Relaxed crystal structures

Pb15HfZr16O48 (Cm), relaxed in r2SCAN:
{"group": "Cm", "cell": {"a": 16.669, "b": 16.477, "c": 11.766, "beta": 134.67}, "sites": [["Pb", "2a", 0, 0, 0], ["Pb", "2a", 0.0082, 0, 0.5048], ["Pb", "2a", 0.2421, 0, 0.9804], ["Pb", "2a", 0.2502, 0, 0.4993], ["Pb", "2a", 0.4993, 0, 0.9959], ["Pb", "2a", 0.7478, 0, 0.9838], ["Pb", "2a", 0.7558, 0, 0.4948], ["Pb", "4b", 0.0059, 0.2476, 0.9965], ["Pb", "4b", 0.2477, 0.2527, 0.0085], ["Pb", "4b", 0.2572, 0.242, 0.4995], ["Pb", "4b", 0.4947, 0.2561, 0.4857], ["Hf", "2a", 0.5471, 0, 0.5052], ["Zr", "4b", 0.2305, 0.3764, 0.2279], ["Zr", "4b", 0.2323, 0.1234, 0.2284], ["Zr", "4b", 0.2353, 0.1256, 0.7314], ["Zr", "4b", 0.2363, 0.3704, 0.7334], ["Zr", "4b", 0.479, 0.1248, 0.2247], ["Zr", "4b", 0.4812, 0.3745, 0.228], ["Zr", "4b", 0.4826, 0.3745, 0.7282], ["Zr", "4b", 0.4837, 0.1215, 0.7213], ["O", "2a", 0.2019, 0, 0.1748], ["O", "2a", 0.2193, 0, 0.6876], ["O", "2a", 0.4483, 0, 0.7232], ["O", "2a", 0.4537, 0, 0.2597], ["O", "2a", 0.7162, 0, 0.1831], ["O", "2a", 0.7264, 0, 0.7062], ["O", "2a", 0.9528, 0, 0.217], ["O", "2a", 0.9621, 0, 0.7359], ["O", "4b", 0.0806, 0.4071, 0.6805], ["O", "4b", 0.0831, 0.1133, 0.1919], ["O", "4b", 0.0911, 0.3961, 0.2069], ["O", "4b", 0.093, 0.3869, 0.4732], ["O", "4b", 0.0964, 0.105, 0.7136], ["O", "4b", 0.0959, 0.1318, 0.4715], ["O", "4b", 0.0974, 0.1439, 0.9697], ["O", "4b", 0.1002, 0.3614, 0.9645], ["O", "4b", 0.2008, 0.2495, 0.7194], ["O", "4b", 0.2064, 0.2508, 0.2294], ["O", "4b", 0.328, 0.1212, 0.4676], ["O", "4b", 0.3327, 0.38, 0.9703], ["O", "4b", 0.3432, 0.3885, 0.4708], ["O", "4b", 0.3439, 0.1468, 0.2137], ["O", "4b", 0.3456, 0.1031, 0.9752], ["O", "4b", 0.3488, 0.3527, 0.2227], ["O", "4b", 0.3497, 0.1425, 0.7203], ["O", "4b", 0.3505, 0.3577, 0.7226], ["O", "4b", 0.4672, 0.2487, 0.6793], ["O", "4b", 0.4754, 0.2472, 0.2035]]}

Pb15Zr16TaO48 (P1), relaxed in r2SCAN:
{"group": "P1", "cell": {"a": 11.767, "b": 11.757, "c": 11.942, "alpha": 59.83, "beta": 90.09, "gamma": 60.03}, "sites": [["Ta", "1a", 0.0026, -0.0112, 0.9217], ["Pb", "1a", 0.2266, 0.0122, 0.222], ["Pb", "1a", 0.4796, 0.0469, 0.4677], ["Pb", "1a", 0.7249, 0.0042, 0.7183], ["Pb", "1a", 0.7464, 0.529, 0.7112], ["Pb", "1a", -0.0095, 0.4986, -0.0368], ["Pb", "1a", 0.276, 0.4905, 0.2327], ["Pb", "1a", 0.4878, 0.532, 0.4595], ["Pb", "1a", 0.2358, 0.029, 0.7037], ["Pb", "1a", 0.5098, 0.0075, -0.0308], ["Pb", "1a", 0.7245, 0.0379, 0.2091], ["Pb", "1a", 0.0089, 0.0157, 0.4657], ["Pb", "1a", -0.019, 0.5289, 0.4594], ["Pb", "1a", 0.2396, 0.5298, 0.7106], ["Pb", "1a", 0.4992, 0.4945, -0.0337], ["Pb", "1a", 0.7374, 0.5478, 0.2135], ["Zr", "1a", 0.1286, 0.2409, 0.8745], ["Zr", "1a", 0.3673, 0.2539, 0.1162], ["Zr", "1a", 0.6318, 0.2539, 0.3712], ["Zr", "1a", 0.8746, 0.2523, 0.6152], ["Zr", "1a", 0.8758, 0.7537, 0.6174], ["Zr", "1a", 0.1287, 0.7437, 0.865], ["Zr", "1a", 0.3702, 0.7606, 0.1163], ["Zr", "1a", 0.6209, 0.7589, 0.3689], ["Zr", "1a", 0.3716, 0.2568, 0.6232], ["Zr", "1a", 0.638, 0.2432, 0.8708], ["Zr", "1a", 0.8716, 0.2548, 0.1202], ["Zr", "1a", 0.1198, 0.2629, 0.3634], ["Zr", "1a", 0.1218, 0.7548, 0.3663], ["Zr", "1a", 0.379, 0.7504, 0.6203], ["Zr", "1a", 0.6221, 0.7494, 0.8713], ["Zr", "1a", 0.8802, 0.764, 0.116], ["O", "1a", 0.0227, 0.2409, 0.0283], ["O", "1a", 0.2778, -0.0015, 0.0344], ["O", "1a", 0.018, 0.1845, 0.8024], ["O", "1a", 0.2642, 0.2289, 0.2666], ["O", "1a", 0.5084, 0.002, 0.2413], ["O", "1a", 0.2336, 0.2832, -0.0146], ["O", "1a", 0.5169, 0.2209, 0.5217], ["O", "1a", 0.76, -0.0023, 0.5185], ["O", "1a", 0.4918, 0.2401, 0.2759], ["O", "1a", 0.7899, 0.1869, 0.7856], ["O", "1a", 0.0181, -0.0044, 0.7334], ["O", "1a", 0.7379, 0.2733, 0.4931], ["O", "1a", 0.7602, 0.7558, 0.763], ["O", "1a", -0.0246, 0.4922, 0.7642], ["O", "1a", 0.7428, 0.7466, 0.5136], ["O", "1a", -0.0185, 0.7984, -0.0236], ["O", "1a", 0.2598, 0.5023, 0.0346], ["O", "1a", 0.0244, 0.7067, 0.7686], ["O", "1a", 0.2717, 0.7515, 0.2747], ["O", "1a", 0.4724, 0.503, 0.2576], ["O", "1a", 0.2143, 0.7907, 0], ["O", "1a", 0.4998, 0.7417, 0.4998], ["O", "1a", 0.7644, 0.4905, 0.5381], ["O", "1a", 0.528, 0.7042, 0.2742], ["O", "1a", 0.2456, 0.2436, 0.7498], ["O", "1a", 0.5136, -0.0035, 0.7723], ["O", "1a", 0.2735, 0.2173, 0.5142], ["O", "1a", 0.5051, 0.2679, 0.0124], ["O", "1a", 0.7161, 0.0011, 0.0323], ["O", "1a", 0.5, 0.2402, 0.7684], ["O", "1a", 0.7522, 0.2421, 0.2549], ["O", "1a", 0.0153, -0.0015, 0.2753], ["O", "1a", 0.7483, 0.2383, 0.0188], ["O", "1a", 0.0143, 0.2626, 0.5141], ["O", "1a", 0.231, -0.0027, 0.5191], ["O", "1a", -0.008, 0.2449, 0.2715], ["O", "1a", 0.0161, 0.7262, 0.5179], ["O", "1a", 0.2591, 0.4998, 0.5048], ["O", "1a", -0.0115, 0.7471, 0.269], ["O", "1a", 0.2793, 0.7061, 0.7772], ["O", "1a", 0.5196, 0.4899, 0.764], ["O", "1a", 0.2456, 0.7365, 0.5234], ["O", "1a", 0.5108, 0.7372, 0.016], ["O", "1a", 0.7633, 0.5, 0.0061], ["O", "1a", 0.4979, 0.7551, 0.7498], ["O", "1a", 0.7708, 0.7114, 0.2772], ["O", "1a", 0.0102, 0.5061, 0.2551], ["O", "1a", 0.7426, 0.7504, 0.0204]]}
